Relaxed surfaces of CaPdPb (P-62m)

Miller indices refer to the conventional cell with roughly a = 7.8 Å, c = 3.9 Å. A slab's termination, or an adsorbate's site, needn't be the most stable one. Unless it was free, the lattice is the bulk crystal's, which may come from another functional.

A (11-21) slab (9 Ca, 9 Pb and 9 Pd atoms), relaxed in RPBE with the first 9 atoms held:
27
Lattice="8.9777 0 0 -1.7396 8.8076 0 0 0 22.1445" pbc="T T F"
Pd 6.322 0.41 10.36
Pd -0.823 6.281 10.36
Ca 6.527 3.567 10.643
Ca 2.235 7.095 10.643
Pb 3.7 1.596 11.118
Pb 0.849 3.939 11.118
Ca 0.402 0.489 11.218
Pb 5.532 6.732 11.693
Pd 3.666 4.461 11.785
Pd 6.328 3.842 7.804
Pd 2.544 6.952 7.804
Ca 4.68 1.226 7.918
Ca 0.296 4.829 7.918
Pb 8.083 1.618 8.135
Pb 0.021 8.243 8.135
Ca 5.747 6.993 8.392
Pb 3.657 4.451 8.636
Pd 1.814 2.207 8.985
Pd 8.207 2.677 13.27
Pd 1.036 8.57 13.27
Ca 5.92 0.624 13.471
Ca -0.535 5.928 13.471
Ca 2.266 2.757 13.963
Pb 5.586 4.041 14.091
Pb 2.882 6.263 14.091
Pd 5.691 6.925 14.457
Pb 0.205 0.25 14.677

A (11-21) slab (9 Ca, 9 Pb and 9 Pd atoms), relaxed in RPBE with the first 16 atoms held:
27
Lattice="8.9777 0 0 -1.7396 8.8076 0 0 0 22.1445" pbc="T T F"
Pd 6.328 3.842 6.554
Pd 2.544 6.952 6.554
Ca 4.68 1.226 6.668
Ca 0.296 4.829 6.668
Pb 8.083 1.618 6.885
Pb 0.021 8.243 6.885
Ca 5.747 6.993 7.142
Pb 3.657 4.451 7.386
Pd 1.814 2.207 7.735
Pd 6.322 0.41 9.11
Pd -0.823 6.281 9.11
Ca 6.527 3.567 9.393
Ca 2.235 7.095 9.393
Pb 3.7 1.596 9.868
Pb 0.849 3.939 9.868
Ca 0.402 0.489 9.968
Pd 3.639 4.429 10.4
Pb 5.45 6.632 10.398
Pd 8.196 2.665 12.008
Pd 1.027 8.557 12.008
Ca 5.922 0.589 12.205
Ca -0.57 5.924 12.205
Ca 2.255 2.744 12.707
Pb 5.54 4.022 12.8
Pb 2.873 6.214 12.8
Pd 5.691 6.925 13.156
Pb 0.206 0.251 13.43

A (11-21) slab with H added as an adsorbate (9 Ca, 1 H, 9 Pb and 9 Pd atoms), relaxed in RPBE with the first 14 atoms held:
28
Lattice="8.9777 0 0 -1.7396 8.8076 0 0 0 22.1445" pbc="T T F"
Pb 0.205 0.25 6.217
Pd 5.691 6.925 6.438
Pb 5.586 4.041 6.804
Pb 2.882 6.263 6.804
Ca 2.266 2.757 6.932
Ca 5.92 0.624 7.423
Ca -0.535 5.928 7.423
Pd 8.207 2.677 7.624
Pd 1.036 8.57 7.624
Pd 3.666 4.461 9.11
Pb 5.532 6.732 9.201
Ca 0.402 0.489 9.677
Pb 3.7 1.596 9.777
Pb 0.849 3.939 9.777
Ca 6.525 3.571 10.171
Ca 2.224 7.1 10.224
Pd 6.369 0.497 10.535
Pd -0.817 6.308 10.596
Pd 1.891 2.241 11.898
Pb 3.656 4.501 12.251
Ca 5.719 7.12 12.6
Pb 8.166 1.719 12.693
Pb 0.067 8.25 12.709
Ca 4.772 1.278 13.02
Pd 6.37 3.946 12.998
Ca 0.36 4.901 12.972
Pd 2.72 7.092 13.136
H 3.934 8.087 13.936

A (11-21) slab with H added as an adsorbate (9 Ca, 1 H, 9 Pb and 9 Pd atoms), relaxed in RPBE with the first 16 atoms held:
28
Lattice="8.9777 0 0 -1.7396 8.8076 0 0 0 22.1445" pbc="T T F"
Pd 6.328 3.842 6.554
Pd 2.544 6.952 6.554
Ca 4.68 1.226 6.668
Ca 0.296 4.829 6.668
Pb 8.083 1.618 6.885
Pb 0.021 8.243 6.885
Ca 5.747 6.993 7.142
Pb 3.657 4.451 7.386
Pd 1.814 2.207 7.735
Pd 6.322 0.41 9.11
Pd -0.823 6.281 9.11
Ca 6.527 3.567 9.393
Ca 2.235 7.095 9.393
Pb 3.7 1.596 9.868
Pb 0.849 3.939 9.868
Ca 0.402 0.489 9.968
Pd 3.61 4.439 10.406
Pb 5.487 6.627 10.417
Pd 1.048 8.573 12.002
Ca 5.984 0.65 12.173
Pd 8.31 2.755 12.207
Ca -0.522 5.887 12.289
Ca 2.237 2.798 12.758
Pb 5.501 4.065 12.773
Pb 2.923 6.253 12.754
Pd 5.696 6.937 13.189
H 0.227 3.91 13.255
Pb 0.206 0.233 13.379

A (11-21) slab with H added as an adsorbate (9 Ca, 1 H, 9 Pb and 9 Pd atoms), relaxed in RPBE with the first 16 atoms held:
28
Lattice="8.9777 0 0 -1.7396 8.8076 0 0 0 22.1445" pbc="T T F"
Pd 6.328 3.842 6.554
Pd 2.544 6.952 6.554
Ca 4.68 1.226 6.668
Ca 0.296 4.829 6.668
Pb 8.083 1.618 6.885
Pb 0.021 8.243 6.885
Ca 5.747 6.993 7.142
Pb 3.657 4.451 7.386
Pd 1.814 2.207 7.735
Pd 6.322 0.41 9.11
Pd -0.823 6.281 9.11
Ca 6.527 3.567 9.393
Ca 2.235 7.095 9.393
Pb 3.7 1.596 9.868
Pb 0.849 3.939 9.868
Ca 0.402 0.489 9.968
Pd 3.644 4.418 10.378
Pb 5.447 6.609 10.402
Pd 8.131 2.727 11.911
Pd 1.032 8.545 12.005
H 8.265 1.009 12.052
Ca -0.58 5.891 12.147
Ca 5.934 0.524 12.206
Ca 2.205 2.698 12.697
Pb 5.492 3.966 12.777
Pb 2.869 6.167 12.824
Pd 5.688 6.825 13.194
Pb 0.316 0.053 13.677

A (11-21) slab with CO added as an adsorbate (1 C, 9 Ca, 1 O, 9 Pb and 9 Pd atoms), relaxed in RPBE with the first 14 atoms held:
29
Lattice="8.9777 0 0 -1.7396 8.8076 0 0 0 22.1445" pbc="T T F"
Pb 0.205 0.25 6.217
Pd 5.691 6.925 6.438
Pb 5.586 4.041 6.804
Pb 2.882 6.263 6.804
Ca 2.266 2.757 6.932
Ca 5.92 0.624 7.423
Ca -0.535 5.928 7.423
Pd 8.207 2.677 7.624
Pd 1.036 8.57 7.624
Pd 3.666 4.461 9.11
Pb 5.532 6.732 9.201
Ca 0.402 0.489 9.677
Pb 3.7 1.596 9.777
Pb 0.849 3.939 9.777
Ca 6.529 3.573 10.173
Ca 2.224 7.107 10.158
Pd 6.367 0.483 10.63
Pd -0.778 6.319 10.582
Pd 1.892 2.286 11.893
Pb 3.693 4.588 12.246
Ca 5.857 7.097 12.536
Pb 8.174 1.767 12.724
Pb 0.148 8.283 12.675
Ca 4.74 1.405 13.011
Pd 6.4 3.993 13.006
Ca 0.413 4.949 12.978
Pd 2.818 7.203 13.331
C 3.733 7.798 14.923
O 3.978 7.843 16.067

A (11-21) slab (9 Ca, 9 Pb and 9 Pd atoms), relaxed in RPBE with the first 14 atoms held:
27
Lattice="8.9777 0 0 -1.7396 8.8076 0 0 0 22.1445" pbc="T T F"
Pb 0.205 0.25 6.217
Pd 5.691 6.925 6.438
Pb 5.586 4.041 6.804
Pb 2.882 6.263 6.804
Ca 2.266 2.757 6.932
Ca 5.92 0.624 7.423
Ca -0.535 5.928 7.423
Pd 8.207 2.677 7.624
Pd 1.036 8.57 7.624
Pd 3.666 4.461 9.11
Pb 5.532 6.732 9.201
Ca 0.402 0.489 9.677
Pb 3.7 1.596 9.777
Pb 0.849 3.939 9.777
Ca 6.541 3.55 10.189
Ca 2.214 7.105 10.184
Pd 6.346 0.447 10.631
Pd -0.79 6.317 10.624
Pd 1.832 2.227 11.899
Pb 3.682 4.479 12.233
Ca 5.774 7.022 12.511
Pb 8.108 1.66 12.78
Pb 0.056 8.275 12.777
Ca 4.69 1.275 12.987
Pd 6.358 3.894 13.041
Ca 0.344 4.851 12.987
Pd 2.59 6.994 13.036
